Relaxed structures: F-43m GaP(111)B on Fd-3m C(111)

4 cells of GaP(111)B on 9 of C(111), with [1-10] along [10-1]; the film is strained by −1.8% and −1.8% in the plane and +0.9% along its normal. The learned potential PET-MAD placed the film on the substrate, for up to three pairs of terminations. DFT then relaxed up to 6 Å on each side of the interface, with the rest of the substrate held and the rest of the film rigid, and the same atoms of each slab alone.

The slab of Fd-3m C(111) alone (126 C and 9 H atoms), relaxed in r2SCAN+rVV10:
135
Lattice="7.5494 0 0 -3.7747 6.5379 0 0 0 28" pbc="T T F"
H 1.26 0.726 7.02
H 3.776 0.726 7.02
H 6.293 0.726 7.02
H 0.002 2.905 7.02
H 2.518 2.905 7.02
H 5.035 2.905 7.02
H -1.257 5.085 7.02
H 1.26 5.085 7.02
H 3.776 5.085 7.02
C 1.259 0.726 8.12
C 3.775 0.726 8.12
C 6.292 0.726 8.12
C 0 2.905 8.12
C 2.517 2.905 8.12
C 5.033 2.905 8.12
C -1.258 5.085 8.12
C 1.259 5.085 8.12
C 3.775 5.085 8.12
C 0.001 1.452 8.604
C 2.517 1.452 8.604
C 5.034 1.452 8.604
C -1.258 3.631 8.604
C 1.259 3.631 8.604
C 3.775 3.631 8.604
C -2.516 5.811 8.604
C 0.001 5.811 8.604
C 2.517 5.811 8.604
C 0 1.452 10.146
C 2.517 1.452 10.146
C 5.033 1.452 10.146
C -1.258 3.632 10.146
C 1.258 3.632 10.146
C 3.775 3.632 10.146
C -2.516 5.811 10.146
C 0 5.811 10.146
C 2.517 5.811 10.146
C 0 0 10.658
C 2.517 0 10.658
C 5.033 0 10.658
C -1.258 2.179 10.658
C 1.259 2.179 10.658
C 3.775 2.179 10.658
C -2.516 4.358 10.658
C 0 4.358 10.658
C 2.517 4.358 10.658
C 0 0 12.196
C 2.517 0 12.196
C 5.033 0 12.196
C -1.258 2.179 12.196
C 1.258 2.179 12.196
C 3.775 2.179 12.196
C -2.517 4.359 12.196
C 0 4.359 12.196
C 2.516 4.359 12.196
C 1.258 0.726 12.71
C 3.775 0.726 12.71
C 6.291 0.726 12.71
C 0 2.906 12.71
C 2.516 2.906 12.71
C 5.033 2.906 12.71
C -1.258 5.085 12.71
C 1.258 5.085 12.71
C 3.775 5.085 12.71
C 1.258 0.726 14.251
C 3.775 0.726 14.251
C 6.291 0.726 14.251
C 0 2.906 14.251
C 2.516 2.906 14.251
C 5.033 2.906 14.251
C -1.258 5.085 14.251
C 1.258 5.085 14.251
C 3.775 5.085 14.251
C 0 1.453 14.764
C 2.517 1.453 14.764
C 5.033 1.453 14.764
C -1.258 3.632 14.764
C 1.258 3.632 14.764
C 3.775 3.632 14.764
C -2.517 5.811 14.764
C 0 5.811 14.764
C 2.517 5.811 14.764
C 0 1.453 16.305
C 2.517 1.453 16.305
C 5.033 1.453 16.305
C -1.258 3.632 16.305
C 1.258 3.632 16.305
C 3.775 3.632 16.305
C -2.517 5.811 16.305
C 0 5.811 16.305
C 2.517 5.811 16.305
C 0 0 16.819
C 2.517 0 16.819
C 5.033 0 16.819
C -1.258 2.179 16.819
C 1.258 2.179 16.819
C 3.775 2.179 16.819
C -2.517 4.359 16.819
C 0 4.359 16.819
C 2.516 4.359 16.819
C 0 -0.001 18.376
C 2.514 -0.001 18.376
C 5.031 0.003 18.376
C 1.258 2.182 18.376
C 3.775 2.18 18.376
C 6.29 2.179 18.376
C -2.518 4.361 18.376
C 0 4.359 18.376
C 2.514 4.359 18.375
C 1.257 0.729 18.858
C 3.771 0.727 18.858
C 6.292 0.726 18.858
C -0.002 2.906 18.858
C 2.517 2.907 18.858
C 5.033 2.908 18.858
C -1.258 5.085 18.858
C 1.257 5.088 18.858
C 3.772 5.085 18.859
C 1.259 0.727 20.546
C 3.778 0.726 20.546
C 6.292 0.725 20.546
C 0.003 2.905 20.546
C 2.517 2.904 20.546
C 5.033 2.906 20.546
C -1.257 5.083 20.546
C 1.259 5.085 20.546
C 3.777 5.085 20.547
C 0 1.453 20.813
C 2.518 1.451 20.813
C 5.035 1.453 20.813
C -1.257 3.63 20.813
C 1.26 3.632 20.813
C 3.774 3.632 20.813
C -2.514 5.812 20.813
C 0 5.811 20.813
C 2.518 5.81 20.813

The strained slab of F-43m GaP(111)B alone (32 Ga and 32 P atoms), relaxed in r2SCAN+rVV10:
64
Lattice="7.5494 0 0 -3.7747 6.5379 0 0 0 38.4" pbc="T T F"
P -0.377 2.039 6.787
P -2.196 5.191 6.786
P 1.444 5.191 6.786
Ga 1.123 0.647 7.805
Ga 5.673 0.648 7.805
Ga -0.376 4.141 7.833
Ga 3.398 4.588 7.805
P 1.544 0.889 10.108
P 5.253 0.889 10.109
P 3.399 4.103 10.109
P -0.376 4.14 10.161
Ga 1.498 3.058 10.94
Ga 5.3 3.058 10.94
Ga -0.376 6.303 10.94
Ga 3.399 6.319 10.911
P 1.512 3.049 13.285
P 5.287 3.049 13.285
P -0.375 6.318 13.285
P 3.4 6.318 13.285
Ga -0.375 1.959 14.098
Ga 3.4 1.959 14.098
Ga -2.262 5.228 14.098
Ga 1.512 5.228 14.098
P -0.375 1.959 16.451
P 3.4 1.959 16.451
P -2.263 5.228 16.451
P 1.512 5.228 16.451
Ga 1.512 0.87 17.265
Ga 5.287 0.87 17.265
Ga -0.375 4.139 17.265
Ga 3.4 4.139 17.265
P 1.512 0.869 19.618
P 5.287 0.869 19.618
P -0.375 4.138 19.618
P 3.4 4.138 19.618
Ga 1.512 3.049 20.431
Ga 5.287 3.049 20.431
Ga -0.375 6.318 20.431
Ga 3.4 6.318 20.431
P 1.512 3.049 22.784
P 5.287 3.049 22.784
P -0.375 6.318 22.784
P 3.4 6.318 22.784
Ga -0.375 1.959 23.598
Ga 3.4 1.959 23.598
Ga -2.262 5.228 23.598
Ga 1.512 5.228 23.598
P -0.373 1.962 25.908
P 3.4 2.031 25.959
P -2.322 5.196 25.961
P 1.571 5.199 25.962
Ga 1.529 0.863 26.641
Ga 5.275 0.867 26.643
Ga -0.375 4.156 26.644
Ga 3.399 4.142 27.067
P 1.478 0.888 28.969
P 5.319 0.891 28.972
P -0.376 4.111 28.975
Ga -0.377 6.326 29.303
P 3.394 4.139 29.63
Ga 7.173 0.021 30.116
Ga 1.3 2.929 30.111
Ga 5.494 2.933 30.114
P -0.378 1.962 31.657

The interface (126 C, 32 Ga, 9 H and 32 P atoms), relaxed in r2SCAN+rVV10:
199
Lattice="7.5494 0 0 -3.7747 6.5379 0 0 0 51.84" pbc="T T F"
H 1.26 0.726 6.596
H 3.776 0.726 6.596
H 6.293 0.726 6.596
H 0.002 2.905 6.596
H 2.518 2.905 6.596
H 5.035 2.905 6.596
H -1.257 5.085 6.596
H 1.26 5.085 6.596
H 3.776 5.085 6.596
C 1.259 0.726 7.697
C 3.775 0.726 7.697
C 6.292 0.726 7.697
C 0 2.905 7.697
C 2.517 2.905 7.697
C 5.033 2.905 7.697
C -1.258 5.085 7.697
C 1.259 5.085 7.697
C 3.775 5.085 7.697
C 0.001 1.452 8.181
C 2.517 1.452 8.181
C 5.034 1.452 8.181
C -1.258 3.631 8.181
C 1.259 3.631 8.181
C 3.775 3.631 8.181
C -2.516 5.811 8.181
C 0.001 5.811 8.181
C 2.517 5.811 8.181
C 0 1.452 9.723
C 2.517 1.452 9.723
C 5.033 1.452 9.723
C -1.258 3.632 9.723
C 1.258 3.632 9.723
C 3.775 3.632 9.723
C -2.516 5.811 9.723
C 0 5.811 9.723
C 2.517 5.811 9.723
C 0 0 10.235
C 2.517 0 10.235
C 5.033 0 10.235
C -1.258 2.179 10.235
C 1.259 2.179 10.235
C 3.775 2.179 10.235
C -2.516 4.358 10.235
C 0 4.358 10.235
C 2.517 4.358 10.235
C 0 0 11.773
C 2.517 0 11.773
C 5.033 0 11.773
C -1.258 2.179 11.773
C 1.258 2.179 11.773
C 3.775 2.179 11.773
C -2.517 4.359 11.773
C 0 4.359 11.773
C 2.516 4.359 11.773
C 1.258 0.726 12.286
C 3.775 0.726 12.286
C 6.291 0.726 12.286
C 0 2.906 12.286
C 2.516 2.906 12.286
C 5.033 2.906 12.286
C -1.258 5.085 12.286
C 1.258 5.085 12.286
C 3.775 5.085 12.286
C 1.258 0.726 13.827
C 3.775 0.726 13.827
C 6.291 0.726 13.827
C 0 2.906 13.827
C 2.516 2.906 13.827
C 5.033 2.906 13.827
C -1.258 5.085 13.827
C 1.258 5.085 13.827
C 3.775 5.085 13.827
C 0 1.453 14.341
C 2.517 1.453 14.341
C 5.033 1.453 14.341
C -1.258 3.632 14.341
C 1.258 3.632 14.341
C 3.775 3.632 14.341
C -2.517 5.811 14.341
C 0 5.811 14.341
C 2.517 5.811 14.341
C 0 1.453 15.882
C 2.517 1.453 15.882
C 5.033 1.453 15.882
C -1.258 3.632 15.882
C 1.258 3.632 15.882
C 3.775 3.632 15.882
C -2.517 5.811 15.882
C 0 5.811 15.882
C 2.517 5.811 15.882
C 0 0 16.396
C 2.517 0 16.396
C 5.033 0 16.396
C -1.258 2.179 16.396
C 1.258 2.179 16.396
C 3.775 2.179 16.396
C -2.517 4.359 16.396
C 0 4.359 16.396
C 2.516 4.359 16.396
C 2.515 0 17.933
C -1.258 2.181 17.935
C 1.264 2.183 17.942
C 3.769 2.183 17.942
C 0.008 4.362 17.942
C 5.028 4.363 17.942
C 1.26 6.534 17.942
C 3.773 6.53 17.942
C 2.516 4.362 17.967
C 1.251 0.729 18.423
C 3.78 0.729 18.425
C 6.292 0.72 18.427
C 0.009 2.911 18.426
C 5.024 2.912 18.425
C -1.257 5.079 18.427
C 2.516 2.917 18.486
C 1.266 5.083 18.49
C 3.768 5.08 18.49
C 1.25 0.732 19.982
C 3.785 0.733 19.981
C 6.292 0.738 19.997
C -0.006 2.901 19.995
C 5.045 2.902 19.993
C -1.256 5.076 19.983
C 2.515 2.889 20.113
C 1.246 5.088 20.116
C 3.789 5.09 20.117
C -0.001 1.455 20.375
C 5.037 1.457 20.385
C -1.255 3.627 20.387
C 2.517 1.432 20.49
C -2.499 5.822 20.491
C -0.014 5.822 20.49
C 1.23 3.612 20.593
C 3.804 3.611 20.587
C 2.517 5.846 20.586
Ga -1.255 6.537 21.926
Ga 6.275 2.194 22.406
P 0.805 3.372 22.512
P 4.214 3.379 22.511
P 2.516 6.338 22.506
Ga 2.512 2.327 23.763
Ga 0.756 5.379 23.761
Ga 4.272 5.381 23.762
P 2.515 0.002 24.099
P -1.259 2.181 25.739
P 2.515 2.261 26.119
P 0.697 5.41 26.117
P 4.333 5.41 26.119
Ga 0.554 1.134 26.803
Ga 4.476 1.134 26.802
Ga -1.259 4.276 26.802
Ga 2.514 4.361 26.977
P 0.628 1.092 29.213
P 4.402 1.092 29.213
P -1.26 4.361 29.213
P 2.515 4.361 29.213
Ga 2.515 0.002 30.026
Ga 6.29 0.002 30.026
Ga 0.628 3.271 30.026
Ga 4.402 3.271 30.026
P 2.515 0.002 32.379
P 6.29 0.002 32.379
P 0.628 3.271 32.379
P 4.402 3.271 32.379
Ga -1.26 2.181 33.193
Ga 2.515 2.181 33.193
Ga -3.147 5.45 33.193
Ga 0.628 5.45 33.193
P -1.26 2.181 35.546
P 2.515 2.181 35.546
P -3.147 5.45 35.546
P 0.628 5.45 35.546
Ga 0.628 1.092 36.359
Ga 4.402 1.092 36.359
Ga -1.26 4.361 36.359
Ga 2.515 4.361 36.359
P 0.628 1.092 38.712
P 4.402 1.092 38.712
P -1.26 4.361 38.712
P 2.515 4.361 38.712
Ga 2.515 0.002 39.526
Ga 6.29 0.002 39.526
Ga 0.628 3.271 39.526
Ga 4.402 3.271 39.526
P 2.517 0.003 41.885
P 0.64 3.28 41.862
P 4.395 3.279 41.862
P 2.516 6.53 41.863
Ga -1.256 2.184 42.624
Ga 2.518 2.194 42.719
Ga 0.639 5.447 42.722
Ga 4.395 5.447 42.722
P -1.256 2.184 45.032
P 2.517 2.458 45.106
P 0.869 5.313 45.11
P 4.166 5.315 45.11
Ga 0.768 1.016 45.221
Ga 4.27 1.015 45.219
Ga -1.258 4.521 45.218

The strained slab of F-43m GaP(111)B alone (32 Ga and 32 P atoms), relaxed in r2SCAN+rVV10:
64
Lattice="7.5494 0 0 -3.7747 6.5379 0 0 0 38.4" pbc="T T F"
Ga 2.511 4.367 7.45
P 2.514 0.005 8.404
P 0.728 3.334 8.643
P 4.297 3.334 8.64
P 2.514 6.426 8.644
Ga -1.262 2.187 9.082
Ga 2.513 2.03 9.516
Ga -3.014 5.531 9.516
Ga 0.492 5.532 9.517
P -1.26 2.183 11.593
P 2.515 2.175 11.838
P -3.14 5.455 11.839
P 0.62 5.456 11.839
Ga 0.595 1.111 12.582
Ga 4.435 1.112 12.582
Ga -1.26 4.324 12.582
Ga 2.515 4.362 12.594
P 0.629 1.089 14.938
P 4.403 1.089 14.938
P -1.259 4.358 14.938
P 2.516 4.358 14.938
Ga 2.516 0 15.752
Ga 6.291 0 15.752
Ga 0.629 3.269 15.752
Ga 4.403 3.269 15.752
P 2.516 0 18.105
P 6.291 0 18.105
P 0.629 3.269 18.105
P 4.403 3.269 18.105
Ga -1.259 2.179 18.918
Ga 2.516 2.179 18.918
Ga -3.146 5.448 18.918
Ga 0.629 5.448 18.918
P -1.259 2.179 21.271
P 2.516 2.179 21.271
P -3.146 5.448 21.271
P 0.629 5.448 21.271
Ga 0.629 1.089 22.085
Ga 4.403 1.089 22.085
Ga -1.259 4.359 22.085
Ga 2.516 4.359 22.085
P 0.629 1.089 24.438
P 4.403 1.089 24.438
P -1.259 4.358 24.438
P 2.516 4.358 24.438
Ga 2.516 0 25.251
Ga 6.291 0 25.251
Ga 0.629 3.269 25.251
Ga 4.403 3.269 25.251
P 2.518 0.001 27.61
P 0.641 3.277 27.587
P 4.396 3.277 27.588
P 2.517 6.528 27.589
Ga -1.255 2.182 28.349
Ga 2.519 2.192 28.445
Ga 0.64 5.445 28.448
Ga 4.396 5.445 28.448
P -1.255 2.182 30.758
P 2.518 2.456 30.832
P 0.87 5.311 30.835
P 4.167 5.313 30.835
Ga 0.769 1.014 30.946
Ga 4.271 1.013 30.944
Ga -1.257 4.519 30.943
